Relaxed structures from a DFT study of these cases:
- the reaction O-H* + MoO2Cl2 → O-MoO2Cl* + HCl at a full inhibitor layer of bis(dimethylamino)dimethylsilane (bound by SiMe2(NMe2)2 + H* → SiC4H12N* + C2H7N; 1.8 per nm²), less one molecule per cell, on amorphous Al2O3 with 7.2 OH per nm²
- MoO2Cl2 adsorbed on a full inhibitor layer of bis(dimethylamino)dimethylsilane (bound by SiMe2(NMe2)2 + H* → SiC4H12N* + C2H7N; 1.8 per nm²), less one molecule per cell, on amorphous Al2O3 with 7.2 OH per nm²
- the reaction O-[C4H12NSi]* + MoO2Cl2 → O-MoOCl2(O[C4H12NSi])* at a full inhibitor layer of bis(dimethylamino)dimethylsilane (bound by SiMe2(NMe2)2 + H* → SiC4H12N* + C2H7N; 1.8 per nm²), less one molecule per cell, on amorphous Al2O3 with 7.2 OH per nm²
- the reaction O-H* + MoO2Cl2 → O-MoO2Cl* + HCl at a full inhibitor layer of bis(dimethylamino)dimethylsilane (bound by SiMe2(NMe2)2 + H* → SiC4H12N* + C2H7N; 1.8 per nm²) on amorphous Al2O3 with 7.2 OH per nm²
- MoO2Cl2 adsorbed on a full inhibitor layer of bis(dimethylamino)dimethylsilane (bound by SiMe2(NMe2)2 + H* → SiC4H12N* + C2H7N; 1.8 per nm²) on amorphous Al2O3 with 7.2 OH per nm²
- the reaction O-[C4H12NSi]* + MoO2Cl2 → O-MoOCl2(O[C4H12NSi])* at a full inhibitor layer of bis(dimethylamino)dimethylsilane (bound by SiMe2(NMe2)2 + H* → SiC4H12N* + C2H7N; 1.8 per nm²) on amorphous Al2O3 with 7.2 OH per nm²

They can include metastable forms and reference structures, such as a clean host or a free molecule. Learned potentials proposed many of the starting structures, and made any amorphous part.

A slab (Al36C8Cl2H36MoN2O63Si2), relaxed in r2SCAN+rVV10 with the first 52 atoms held:
150
Lattice="10.3634 0 0 -0.0736 10.699 0 0 0 27.5" pbc="T T F"
H 0.559 4.656 6
H 9.607 0.713 6.199
H 5.632 10.403 6.731
O 0.467 5.129 6.829
O 9.748 10.666 6.761
H 9.216 6.821 7.071
O 5.081 10.394 7.52
H 5.85 3.325 7.611
H 1.074 0.032 7.696
O 8.667 6.339 7.703
O 9.895 2.857 7.856
O 7.309 9.059 7.923
O 7.394 1.112 8.008
O 5.21 2.731 8.013
O 2.407 3.369 8.13
Al 9.449 4.684 8.081
Al 1.776 5.05 8.104
O 2.843 6.349 8.106
Al 8.641 10.293 8.097
O 1.708 0.529 8.281
Al 1.059 2.227 8.485
Al 5.694 1.061 8.626
O 7.882 4.029 8.639
O 9.609 8.793 8.656
Al 8.473 2.212 8.85
Al 5.698 9.097 8.78
Al 8.071 7.672 8.858
O 3.776 9.044 9.201
Al 3.864 3.176 9.336
O 0.419 4.942 9.326
O 9.387 0.712 9.424
Al 3.141 7.388 9.432
O 4.031 1.361 9.509
O 6.329 7.542 9.528
Al 2.936 10.63 9.5
O 5.972 10.427 9.972
Al 6.879 4.149 10.114
O 0.801 2.328 10.245
O 5.134 4.168 10.174
Al 10.305 8.272 10.16
O 1.593 7.613 10.329
O 9.011 7.104 10.36
O 7.605 2.534 10.503
O 2.728 4.054 10.619
Al 0.226 0.58 10.739
O 4.096 6.629 10.674
Al 0.954 4.024 10.781
O 1.936 10.629 10.955
O 7.274 5.504 11.122
Al 5.875 6.843 11.183
O 9.971 9.604 11.252
Al 4.009 4.947 11.604
Al 5.88 10.111 11.641
Al 8.891 5.934 11.705
O 10.06 4.555 11.952
Al 8.009 1.815 12.092
Al 1.99 7.261 12.078
O 9.735 1.319 12.216
O 6.372 8.453 12.214
O 4.383 10.514 12.524
O 6.874 0.547 12.578
O 2.482 5.647 12.568
O 5.24 5.97 12.617
O 0.273 7.419 12.652
Al 2.542 10.403 12.681
O 4.515 3.565 12.762
Al 10.1 9.121 12.892
O 2.733 8.539 13.054
O 7.624 3.118 13.179
O 2.327 1.411 13.346
O 8.62 5.92 13.518
O 0.869 10.234 13.533
Al 0.384 1.211 13.727
Al 3.502 2.586 13.837
Al 6.011 3.338 13.773
Al 9.698 4.374 13.82
Al 7.079 8.533 13.903
O 8.827 8.603 13.946
Al 5.373 0.231 14.033
O 0.338 2.934 14.278
Al 2.282 5.342 14.314
Al 5.148 6.148 14.318
O 5.082 1.899 14.477
O 0.567 5.538 14.542
Al 9.969 7.057 14.457
H 1.246 3.245 14.657
O 2.674 3.748 14.814
O 6.495 7.158 14.816
O 6.644 10.034 14.822
O 6.055 4.72 14.911
O 3.505 6.575 14.853
Al 2.845 8.304 14.899
O 9.393 0.964 14.967
O 3.934 9.869 14.985
Al 7.656 5.628 15.108
O 0.998 8.093 15.164
O 8.676 4.134 15.353
Al 8.101 0.03 15.749
Al 9.186 2.536 15.945
O 8.862 6.768 15.931
H 0.754 8.672 15.912
H 4.049 10.061 15.931
H 8.56 7.621 16.319
O 7.674 1.601 16.592
O 3.014 8.241 16.766
O 8.444 9.395 16.781
H 4.693 1.569 16.968
H 4.97 3.294 17.006
O -0.014 2.703 17.194
H 2.107 5.975 17.323
H 0.457 6.603 17.318
H 9.158 9.539 17.411
H 0.481 1.95 17.519
H 6.41 4.817 17.534
Cl 1.102 10.184 17.496
C 5.098 2.373 17.577
H 8.095 5.327 17.849
C 1.22 6.13 17.936
Si 6.866 2.049 18.024
O 4.303 10.172 17.996
H 0.838 5.151 18.249
C 7.213 4.824 18.275
H 3.821 4.821 18.446
Mo 3.122 9.026 18.357
H 4.492 2.436 18.483
N 7.538 3.476 18.698
H 6.638 10.413 18.766
H 6.873 5.436 19.122
N 1.533 7.002 19.087
C 7.122 0.63 19.194
H 9.975 7.848 19.153
H 9.526 3.889 19.273
H 8.183 0.453 19.386
O 4.022 7.73 19.356
C 3.634 4.9 19.516
C 8.6 3.48 19.69
H 2.917 4.119 19.782
C 0.298 7.312 19.815
H 8.816 2.47 20.035
H 4.57 4.685 20.037
Si 2.986 6.565 19.983
H 6.623 0.806 20.149
H 10.157 6.397 20.152
Cl 2.323 10.024 20.366
H 8.302 4.082 20.56
H 0.505 7.947 20.674
C 2.812 6.767 21.812
H 2.521 7.778 22.093
H 2.071 6.066 22.204
H 3.767 6.54 22.292

A slab (Al36C4Cl2H25MoNO63Si), relaxed in r2SCAN+rVV10 with the first 52 atoms held:
133
Lattice="10.3634 0 0 -0.0736 10.699 0 0 0 27.5" pbc="T T F"
H 0.559 4.656 6
H 9.607 0.713 6.199
H 5.632 10.403 6.731
O 0.467 5.129 6.829
O 9.748 10.666 6.761
H 9.216 6.821 7.071
O 5.081 10.394 7.52
H 5.85 3.325 7.611
H 1.074 0.032 7.696
O 8.667 6.339 7.703
O 9.895 2.857 7.856
O 7.309 9.059 7.923
O 7.394 1.112 8.008
O 5.21 2.731 8.013
O 2.407 3.369 8.13
Al 9.449 4.684 8.081
Al 1.776 5.05 8.104
O 2.843 6.349 8.106
Al 8.641 10.293 8.097
O 1.708 0.529 8.281
Al 1.059 2.227 8.485
Al 5.694 1.061 8.626
O 7.882 4.029 8.639
O 9.609 8.793 8.656
Al 8.473 2.212 8.85
Al 5.698 9.097 8.78
Al 8.071 7.672 8.858
O 3.776 9.044 9.201
Al 3.864 3.176 9.336
O 0.419 4.942 9.326
O 9.387 0.712 9.424
Al 3.141 7.388 9.432
O 4.031 1.361 9.509
O 6.329 7.542 9.528
Al 2.936 10.63 9.5
O 5.972 10.427 9.972
Al 6.879 4.149 10.114
O 0.801 2.328 10.245
O 5.134 4.168 10.174
Al 10.305 8.272 10.16
O 1.593 7.613 10.329
O 9.011 7.104 10.36
O 7.605 2.534 10.503
O 2.728 4.054 10.619
Al 0.226 0.58 10.739
O 4.096 6.629 10.674
Al 0.954 4.024 10.781
O 1.936 10.629 10.955
O 7.274 5.504 11.122
Al 5.875 6.843 11.183
O 9.971 9.604 11.252
Al 4.009 4.947 11.604
Al 5.887 10.126 11.645
Al 8.894 5.931 11.704
O 10.066 4.549 11.961
Al 8.014 1.802 12.083
Al 1.986 7.279 12.083
O 9.743 1.325 12.201
O 6.352 8.441 12.185
O 4.383 10.546 12.503
O 6.927 0.519 12.561
O 2.468 5.649 12.566
O 5.235 5.963 12.615
O 0.269 7.429 12.67
Al 2.545 10.382 12.696
O 4.494 3.59 12.804
Al 10.086 9.136 12.9
O 2.74 8.527 13.073
O 7.612 3.078 13.209
O 2.282 1.441 13.303
O 8.62 5.925 13.511
O 0.883 10.228 13.527
Al 0.379 1.213 13.71
Al 3.496 2.546 13.783
Al 6.006 3.318 13.816
Al 9.699 4.354 13.828
Al 7.052 8.507 13.856
O 8.8 8.618 13.949
Al 5.269 0.184 14.091
Al 2.255 5.418 14.301
Al 5.134 6.146 14.317
O 0.187 2.872 14.393
O 5.032 1.89 14.499
Al 9.942 7.046 14.456
O 0.551 5.512 14.56
H 1.619 3.348 14.825
O 2.571 3.721 14.79
O 6.489 7.146 14.797
O 6.574 9.972 14.781
O 9.409 0.809 14.928
O 6.03 4.715 14.924
O 3.5 6.564 14.87
O 3.805 9.994 14.937
Al 2.83 8.359 14.972
Al 7.638 5.639 15.101
O 0.97 8.038 15.172
O 8.633 4.162 15.351
Al 9.142 2.484 15.67
Al 8.007 10.616 15.661
O 8.848 6.757 15.939
H 3.803 10.352 15.926
H 0.915 8.109 16.136
O 7.606 1.58 16.276
H 8.56 7.605 16.348
H 2.614 1.754 16.705
O 2.845 8.383 16.752
O 8.353 9.367 16.807
H 1.696 0.246 16.919
H 7.165 1.826 17.097
O 10.042 2.617 17.244
C 2.486 0.87 17.343
H 0.172 3.442 17.33
N 3.745 0.125 17.428
H 4.94 1.855 17.372
H 5.897 8.642 17.55
H 8.838 9.632 17.596
H 5.734 0.41 18.048
C 4.797 0.966 17.997
Si 3.505 9.138 18.009
H 2.153 1.225 18.325
C 5.209 8.503 18.388
H 5.14 7.429 18.583
O 9.735 0.41 18.669
O 7.862 2.421 18.908
H 4.551 1.308 19.01
Mo 9.47 1.992 19.223
H 5.658 8.963 19.271
H 1.389 9.461 19.256
C 2.387 9.082 19.49
Cl 0.739 3.648 19.633
H 2.275 8.056 19.85
H 2.782 9.678 20.318
Cl 9.393 1.604 21.468

A slab (Al36C4Cl2H25MoNO63Si), relaxed in r2SCAN+rVV10 with the first 52 atoms held:
133
Lattice="10.3634 0 0 -0.0736 10.699 0 0 0 27.5" pbc="T T F"
H 0.559 4.656 6
H 9.607 0.713 6.199
H 5.632 10.403 6.731
O 0.467 5.129 6.829
O 9.748 10.666 6.761
H 9.216 6.821 7.071
O 5.081 10.394 7.52
H 5.85 3.325 7.611
H 1.074 0.032 7.696
O 8.667 6.339 7.703
O 9.895 2.857 7.856
O 7.309 9.059 7.923
O 7.394 1.112 8.008
O 5.21 2.731 8.013
O 2.407 3.369 8.13
Al 9.449 4.684 8.081
Al 1.776 5.05 8.104
O 2.843 6.349 8.106
Al 8.641 10.293 8.097
O 1.708 0.529 8.281
Al 1.059 2.227 8.485
Al 5.694 1.061 8.626
O 7.882 4.029 8.639
O 9.609 8.793 8.656
Al 8.473 2.212 8.85
Al 5.698 9.097 8.78
Al 8.071 7.672 8.858
O 3.776 9.044 9.201
Al 3.864 3.176 9.336
O 0.419 4.942 9.326
O 9.387 0.712 9.424
Al 3.141 7.388 9.432
O 4.031 1.361 9.509
O 6.329 7.542 9.528
Al 2.936 10.63 9.5
O 5.972 10.427 9.972
Al 6.879 4.149 10.114
O 0.801 2.328 10.245
O 5.134 4.168 10.174
Al 10.305 8.272 10.16
O 1.593 7.613 10.329
O 9.011 7.104 10.36
O 7.605 2.534 10.503
O 2.728 4.054 10.619
Al 0.226 0.58 10.739
O 4.096 6.629 10.674
Al 0.954 4.024 10.781
O 1.936 10.629 10.955
O 7.274 5.504 11.122
Al 5.875 6.843 11.183
O 9.971 9.604 11.252
Al 4.009 4.947 11.604
Al 5.887 10.124 11.643
Al 8.894 5.933 11.704
O 10.066 4.55 11.959
Al 8.013 1.803 12.083
Al 1.989 7.28 12.082
O 9.739 1.316 12.21
O 6.356 8.442 12.184
O 4.383 10.55 12.492
O 6.913 0.528 12.566
O 2.47 5.65 12.567
O 5.236 5.963 12.616
O 0.271 7.429 12.669
Al 2.549 10.383 12.697
O 4.492 3.59 12.802
Al 10.091 9.135 12.9
O 2.743 8.528 13.07
O 7.612 3.084 13.201
O 2.285 1.442 13.307
O 8.621 5.929 13.51
O 0.887 10.228 13.526
Al 0.385 1.212 13.719
Al 3.499 2.547 13.788
Al 6.007 3.327 13.806
Al 9.699 4.355 13.823
Al 7.056 8.505 13.857
O 8.804 8.623 13.949
Al 5.288 0.193 14.073
Al 2.256 5.422 14.303
Al 5.135 6.149 14.319
O 0.183 2.873 14.386
O 5.042 1.896 14.499
Al 9.945 7.047 14.458
O 0.552 5.512 14.56
H 1.628 3.353 14.842
O 2.577 3.726 14.793
O 6.491 7.146 14.798
O 6.582 9.973 14.776
O 6.03 4.715 14.924
O 3.502 6.569 14.871
O 3.815 10.003 14.921
O 9.447 0.803 14.978
Al 2.837 8.367 14.969
Al 7.639 5.64 15.107
O 0.974 8.037 15.169
O 8.634 4.163 15.343
Al 9.154 2.491 15.677
Al 8.019 10.6 15.66
O 8.853 6.756 15.939
H 3.807 10.372 15.905
H 0.918 8.124 16.132
O 7.618 1.568 16.264
H 8.562 7.606 16.348
H 2.607 1.787 16.665
O 2.85 8.408 16.747
O 8.34 9.332 16.793
H 1.694 0.275 16.857
H 6.959 1.902 16.879
C 2.471 0.904 17.299
O 10.036 2.735 17.255
H 10.187 3.686 17.334
N 3.735 0.164 17.403
H 4.901 1.912 17.364
H 5.896 8.694 17.574
H 8.839 9.598 17.573
H 5.717 0.472 18.039
C 4.772 1.015 17.982
Si 3.496 9.183 18.001
H 2.114 1.253 18.273
C 5.197 8.559 18.404
O 9.73 0.448 18.495
H 5.132 7.485 18.605
Cl 7.688 3.522 18.778
H 4.518 1.354 18.995
Mo 9.45 1.976 19.187
H 1.367 9.525 19.218
H 5.632 9.027 19.29
C 2.36 9.144 19.47
O 0.514 2.572 19.843
H 2.241 8.123 19.84
H 2.748 9.748 20.294
Cl 8.308 1.308 21.052

A slab (Al36C4Cl2H25MoNO63Si), relaxed in r2SCAN+rVV10 with the first 52 atoms held:
133
Lattice="10.3634 0 0 -0.0736 10.699 0 0 0 27.5" pbc="T T F"
H 0.559 4.656 6
H 9.607 0.713 6.199
H 5.632 10.403 6.731
O 0.467 5.129 6.829
O 9.748 10.666 6.761
H 9.216 6.821 7.071
O 5.081 10.394 7.52
H 5.85 3.325 7.611
H 1.074 0.032 7.696
O 8.667 6.339 7.703
O 9.895 2.857 7.856
O 7.309 9.059 7.923
O 7.394 1.112 8.008
O 5.21 2.731 8.013
O 2.407 3.369 8.13
Al 9.449 4.684 8.081
Al 1.776 5.05 8.104
O 2.843 6.349 8.106
Al 8.641 10.293 8.097
O 1.708 0.529 8.281
Al 1.059 2.227 8.485
Al 5.694 1.061 8.626
O 7.882 4.029 8.639
O 9.609 8.793 8.656
Al 8.473 2.212 8.85
Al 5.698 9.097 8.78
Al 8.071 7.672 8.858
O 3.776 9.044 9.201
Al 3.864 3.176 9.336
O 0.419 4.942 9.326
O 9.387 0.712 9.424
Al 3.141 7.388 9.432
O 4.031 1.361 9.509
O 6.329 7.542 9.528
Al 2.936 10.63 9.5
O 5.972 10.427 9.972
Al 6.879 4.149 10.114
O 0.801 2.328 10.245
O 5.134 4.168 10.174
Al 10.305 8.272 10.16
O 1.593 7.613 10.329
O 9.011 7.104 10.36
O 7.605 2.534 10.503
O 2.728 4.054 10.619
Al 0.226 0.58 10.739
O 4.096 6.629 10.674
Al 0.954 4.024 10.781
O 1.936 10.629 10.955
O 7.274 5.504 11.122
Al 5.875 6.843 11.183
O 9.971 9.604 11.252
Al 4.009 4.947 11.604
Al 5.883 10.125 11.644
Al 8.895 5.932 11.705
O 10.065 4.547 11.959
Al 8.011 1.804 12.085
Al 1.986 7.277 12.082
O 9.738 1.321 12.202
O 6.356 8.445 12.186
O 4.38 10.55 12.496
O 6.907 0.531 12.567
O 2.469 5.649 12.566
O 5.236 5.964 12.615
O 0.267 7.423 12.663
Al 2.546 10.382 12.694
O 4.495 3.589 12.802
Al 10.09 9.131 12.899
O 2.738 8.527 13.069
O 7.613 3.083 13.207
O 2.284 1.441 13.301
O 8.618 5.922 13.511
O 0.884 10.228 13.524
Al 0.381 1.212 13.709
Al 3.498 2.547 13.784
Al 6.007 3.322 13.815
Al 9.695 4.351 13.825
Al 7.055 8.509 13.861
O 8.803 8.613 13.945
Al 5.289 0.191 14.076
Al 2.254 5.418 14.302
Al 5.135 6.149 14.317
O 0.19 2.873 14.388
O 5.036 1.893 14.498
Al 9.941 7.043 14.456
O 0.55 5.51 14.558
H 1.617 3.348 14.818
O 2.571 3.721 14.787
O 6.49 7.147 14.798
O 6.587 9.978 14.782
O 9.414 0.809 14.93
O 6.03 4.717 14.924
O 3.5 6.566 14.87
O 3.827 9.984 14.929
Al 2.831 8.36 14.966
Al 7.639 5.637 15.103
O 0.966 8.039 15.16
O 8.633 4.158 15.351
Al 9.155 2.485 15.679
Al 8.017 10.616 15.671
O 8.849 6.754 15.938
H 3.84 10.332 15.915
H 0.91 8.129 16.123
O 7.624 1.579 16.295
H 8.563 7.603 16.348
H 2.715 1.773 16.708
O 2.825 8.396 16.745
O 8.359 9.356 16.806
H 1.756 0.286 16.895
H 7.192 1.817 17.123
O 10.073 2.625 17.239
C 2.555 0.888 17.336
H 0.185 3.46 17.331
N 3.793 0.11 17.432
H 5.012 1.821 17.41
H 5.887 8.572 17.547
H 8.856 9.614 17.59
H 5.79 0.349 18.047
C 4.861 0.92 18.015
Si 3.506 9.129 18.004
H 2.214 1.243 18.315
C 5.188 8.436 18.377
H 5.083 7.36 18.546
O 9.794 0.39 18.607
O 7.927 2.39 18.946
H 4.627 1.244 19.037
Mo 9.541 1.953 19.217
H 5.645 8.86 19.274
H 1.401 9.504 19.255
C 2.388 9.094 19.486
Cl 0.792 3.623 19.635
H 2.246 8.07 19.839
H 2.8 9.671 20.319
Cl 9.527 1.492 21.448

A slab (Al36C4H25NO61Si), relaxed in r2SCAN+rVV10 with the first 52 atoms held:
128
Lattice="10.3634 0 0 -0.0736 10.699 0 0 0 27.5" pbc="T T F"
H 0.559 4.656 6
H 9.607 0.713 6.199
H 5.632 10.403 6.731
O 0.467 5.129 6.829
O 9.748 10.666 6.761
H 9.216 6.821 7.071
O 5.081 10.394 7.52
H 5.85 3.325 7.611
H 1.074 0.032 7.696
O 8.667 6.339 7.703
O 9.895 2.857 7.856
O 7.309 9.059 7.923
O 7.394 1.112 8.008
O 5.21 2.731 8.013
O 2.407 3.369 8.13
Al 9.449 4.684 8.081
Al 1.776 5.05 8.104
O 2.843 6.349 8.106
Al 8.641 10.293 8.097
O 1.708 0.529 8.281
Al 1.059 2.227 8.485
Al 5.694 1.061 8.626
O 7.882 4.029 8.639
O 9.609 8.793 8.656
Al 8.473 2.212 8.85
Al 5.698 9.097 8.78
Al 8.071 7.672 8.858
O 3.776 9.044 9.201
Al 3.864 3.176 9.336
O 0.419 4.942 9.326
O 9.387 0.712 9.424
Al 3.141 7.388 9.432
O 4.031 1.361 9.509
O 6.329 7.542 9.528
Al 2.936 10.63 9.5
O 5.972 10.427 9.972
Al 6.879 4.149 10.114
O 0.801 2.328 10.245
O 5.134 4.168 10.174
Al 10.305 8.272 10.16
O 1.593 7.613 10.329
O 9.011 7.104 10.36
O 7.605 2.534 10.503
O 2.728 4.054 10.619
Al 0.226 0.58 10.739
O 4.096 6.629 10.674
Al 0.954 4.024 10.781
O 1.936 10.629 10.955
O 7.274 5.504 11.122
Al 5.875 6.843 11.183
O 9.971 9.604 11.252
Al 4.009 4.947 11.604
Al 5.886 10.124 11.642
Al 8.893 5.928 11.702
O 10.067 4.553 11.958
Al 8.009 1.814 12.09
Al 1.989 7.28 12.082
O 9.731 1.313 12.206
O 6.363 8.447 12.189
O 4.382 10.544 12.489
O 6.892 0.543 12.581
O 2.474 5.652 12.566
O 5.238 5.968 12.618
O 0.275 7.437 12.67
Al 2.548 10.389 12.695
O 4.494 3.596 12.807
Al 10.091 9.142 12.901
O 2.744 8.53 13.07
O 7.605 3.113 13.181
O 2.292 1.44 13.302
O 8.623 5.93 13.511
O 0.887 10.234 13.53
Al 0.376 1.221 13.72
Al 3.496 2.553 13.789
Al 6.01 3.328 13.811
Al 9.701 4.346 13.83
Al 7.063 8.508 13.864
O 8.81 8.619 13.954
Al 5.309 0.206 14.053
Al 2.257 5.413 14.301
Al 5.14 6.148 14.32
O 0.214 2.885 14.368
Al 9.951 7.048 14.448
O 5.038 1.899 14.502
O 0.554 5.52 14.553
H 1.609 3.349 14.823
O 2.573 3.722 14.796
O 6.497 7.146 14.804
O 6.587 9.975 14.786
O 6.034 4.717 14.932
O 3.505 6.565 14.872
O 3.829 9.998 14.913
O 9.434 0.829 14.96
Al 2.842 8.359 14.955
Al 7.651 5.631 15.096
O 0.983 8.038 15.172
O 8.648 4.163 15.357
Al 8.005 10.667 15.655
Al 9.231 2.511 15.768
O 8.856 6.763 15.943
H 3.807 10.36 15.872
H 0.937 8.087 16.137
O 7.577 1.619 16.224
H 8.55 7.608 16.332
H 2.541 1.761 16.695
O 2.871 8.398 16.742
H 1.681 0.221 16.825
O 8.344 9.443 16.843
H 6.923 1.894 16.865
C 2.422 0.863 17.31
O 10.109 2.456 17.261
N 3.704 0.162 17.444
H 4.827 1.931 17.397
H 5.93 8.745 17.568
H 8.939 9.664 17.561
H 10.33 3.288 17.679
C 4.712 1.038 18.025
Si 3.514 9.173 17.991
H 5.669 0.518 18.091
H 2.008 1.184 18.272
C 5.228 8.574 18.389
H 5.181 7.495 18.56
H 4.439 1.381 19.033
H 1.39 9.409 19.248
H 5.647 9.028 19.29
C 2.397 9.054 19.479
H 2.314 8.019 19.818
H 2.774 9.647 20.316

A slab (Al36C4Cl2H25MoNO63Si), relaxed in r2SCAN+rVV10 with the first 52 atoms held:
133
Lattice="10.3634 0 0 -0.0736 10.699 0 0 0 27.5" pbc="T T F"
H 0.559 4.656 6
H 9.607 0.713 6.199
H 5.632 10.403 6.731
O 0.467 5.129 6.829
O 9.748 10.666 6.761
H 9.216 6.821 7.071
O 5.081 10.394 7.52
H 5.85 3.325 7.611
H 1.074 0.032 7.696
O 8.667 6.339 7.703
O 9.895 2.857 7.856
O 7.309 9.059 7.923
O 7.394 1.112 8.008
O 5.21 2.731 8.013
O 2.407 3.369 8.13
Al 9.449 4.684 8.081
Al 1.776 5.05 8.104
O 2.843 6.349 8.106
Al 8.641 10.293 8.097
O 1.708 0.529 8.281
Al 1.059 2.227 8.485
Al 5.694 1.061 8.626
O 7.882 4.029 8.639
O 9.609 8.793 8.656
Al 8.473 2.212 8.85
Al 5.698 9.097 8.78
Al 8.071 7.672 8.858
O 3.776 9.044 9.201
Al 3.864 3.176 9.336
O 0.419 4.942 9.326
O 9.387 0.712 9.424
Al 3.141 7.388 9.432
O 4.031 1.361 9.509
O 6.329 7.542 9.528
Al 2.936 10.63 9.5
O 5.972 10.427 9.972
Al 6.879 4.149 10.114
O 0.801 2.328 10.245
O 5.134 4.168 10.174
Al 10.305 8.272 10.16
O 1.593 7.613 10.329
O 9.011 7.104 10.36
O 7.605 2.534 10.503
O 2.728 4.054 10.619
Al 0.226 0.58 10.739
O 4.096 6.629 10.674
Al 0.954 4.024 10.781
O 1.936 10.629 10.955
O 7.274 5.504 11.122
Al 5.875 6.843 11.183
O 9.971 9.604 11.252
Al 4.009 4.947 11.604
Al 5.886 10.127 11.644
Al 8.894 5.927 11.701
O 10.064 4.547 11.958
Al 8.014 1.807 12.087
Al 1.993 7.277 12.083
O 9.74 1.321 12.198
O 6.356 8.443 12.185
O 4.382 10.547 12.495
O 6.91 0.534 12.568
O 2.473 5.649 12.575
O 5.238 5.965 12.616
O 0.272 7.433 12.664
Al 2.547 10.385 12.698
O 4.493 3.59 12.803
Al 10.087 9.14 12.9
O 2.742 8.529 13.071
O 7.617 3.092 13.205
O 2.282 1.444 13.303
O 8.62 5.922 13.513
O 0.885 10.228 13.53
Al 0.377 1.214 13.709
Al 3.495 2.549 13.788
Al 6.007 3.317 13.809
Al 9.7 4.345 13.827
Al 7.056 8.501 13.856
O 8.806 8.605 13.949
Al 5.285 0.192 14.075
Al 2.255 5.422 14.318
Al 5.136 6.145 14.319
O 0.183 2.868 14.39
Al 9.955 7.046 14.431
O 5.037 1.894 14.497
O 0.546 5.51 14.542
O 2.586 3.727 14.803
O 6.503 7.136 14.799
O 6.577 9.964 14.776
O 9.395 0.804 14.91
H 1.644 3.357 14.885
O 6.031 4.71 14.922
O 3.508 6.568 14.87
O 3.811 10.008 14.924
Al 2.838 8.364 14.968
Al 7.636 5.625 15.091
O 0.981 8.018 15.175
O 8.641 4.162 15.37
Al 9.173 2.483 15.679
Al 8.009 10.609 15.658
O 8.86 6.754 15.949
H 3.811 10.358 15.907
H 0.956 8.035 16.146
O 7.602 1.571 16.272
H 8.576 7.621 16.339
O 2.867 8.399 16.738
H 2.61 1.767 16.756
O 8.377 9.349 16.788
H 1.716 0.238 16.917
H 7.054 1.825 17.019
H 9.972 6.012 17.136
O 10.077 2.433 17.226
N 3.76 0.13 17.44
C 2.495 0.862 17.364
H 4.936 1.873 17.416
H 5.917 8.649 17.522
H 8.823 9.591 17.611
C 4.8 0.972 18.028
Cl 0.557 5.739 18
Si 3.527 9.135 18.005
H 5.742 0.425 18.084
H 2.152 1.182 18.357
C 5.235 8.499 18.364
H 5.168 7.423 18.545
O 9.694 0.17 18.89
Mo 9.613 1.875 18.874
H 4.544 1.302 19.043
O 7.992 2.301 19.141
H 5.69 8.949 19.249
H 1.416 9.426 19.27
C 2.42 9.058 19.492
H 2.321 8.027 19.839
H 2.82 9.65 20.32
Cl 0.593 2.712 20.496
